Relaxed crystal structures

La3B2N5 (P21/c), relaxed in r2SCAN:
{"group": "P2_1/c", "cell": {"a": 9.688, "b": 14.803, "c": 7.646, "beta": 89.97}, "sites": [["La", "4e", 0.005, 0.1101, 0.1235], ["La", "4e", 0.0112, 0.1121, 0.6296], ["La", "4e", 0.2991, 0.1931, 0.8783], ["La", "4e", 0.3177, 0.5341, 0.138], ["La", "4e", 0.3257, 0.5304, 0.6171], ["La", "4e", 0.3269, 0.7469, 0.8764], ["B", "4e", 0.0944, 0.748, 0.624], ["B", "4e", 0.2305, 0.1055, 0.3761], ["B", "4e", 0.4395, 0.1421, 0.5341], ["B", "4e", 0.4403, 0.1459, 0.2215], ["N", "4e", 0.0549, 0.236, 0.8777], ["N", "4e", 0.1384, 0.0292, 0.3758], ["N", "4e", 0.1572, 0.0208, 0.8686], ["N", "4e", 0.1615, 0.6624, 0.1214], ["N", "4e", 0.1845, 0.6674, 0.6278], ["N", "4e", 0.2869, 0.1385, 0.5454], ["N", "4e", 0.2878, 0.1407, 0.2092], ["N", "4e", 0.4757, 0.6015, 0.837], ["N", "4e", 0.4737, 0.6092, 0.4105], ["N", "4e", 0.4942, 0.6857, 0.1207]]}

BAs (F-43m), relaxed in PBEsol:
{"group": "F-43m", "cell": {"a": 4.768}, "sites": [["B", "4a", 0, 0, 0], ["As", "4c", 0.25, 0.25, 0.25]]}

La2ThB2N4 (Immm), relaxed in r2SCAN:
{"group": "Immm", "cell": {"a": 3.553, "b": 6.363, "c": 11.08}, "sites": [["La", "4i", 0, 0, 0.3003], ["Th", "2b", 0, 0.5, 0.5], ["B", "4g", 0, 0.3593, 0], ["N", "8l", 0, 0.2369, 0.1143]]}

Zr2BN (Cmcm), relaxed in r2SCAN:
{"group": "Cmcm", "cell": {"a": 3.367, "b": 19.11, "c": 3.204}, "sites": [["Zr", "4c", 0, 0.0727, 0.25], ["Zr", "4c", 0, 0.3059, 0.25], ["B", "4c", 0, 0.4777, 0.25], ["N", "4c", 0, 0.19, 0.25]]}

AcBN2 (P-1), relaxed in r2SCAN:
{"group": "P-1", "cell": {"a": 6.711, "b": 7.273, "c": 8.047, "alpha": 105.65, "beta": 90.31, "gamma": 116.42}, "sites": [["Ac", "2i", 0.0458, 0.2879, 0.0804], ["Ac", "2i", 0.0493, 0.2901, 0.5632], ["Ac", "2i", 0.4459, 0.147, 0.7923], ["B", "2i", 0.2342, 0.076, 0.2715], ["B", "2i", 0.3984, 0.7127, 0.8273], ["B", "2i", 0.4017, 0.7246, 0.5208], ["N", "2i", 0.0104, 0.0193, 0.7534], ["N", "2i", 0.2712, 0.5936, 0.3515], ["N", "2i", 0.268, 0.5668, 0.9225], ["N", "2i", 0.2738, 0.7124, 0.6726], ["N", "2i", 0.3537, 0.1292, 0.4469], ["N", "2i", 0.3581, 0.1312, 0.1243]]}
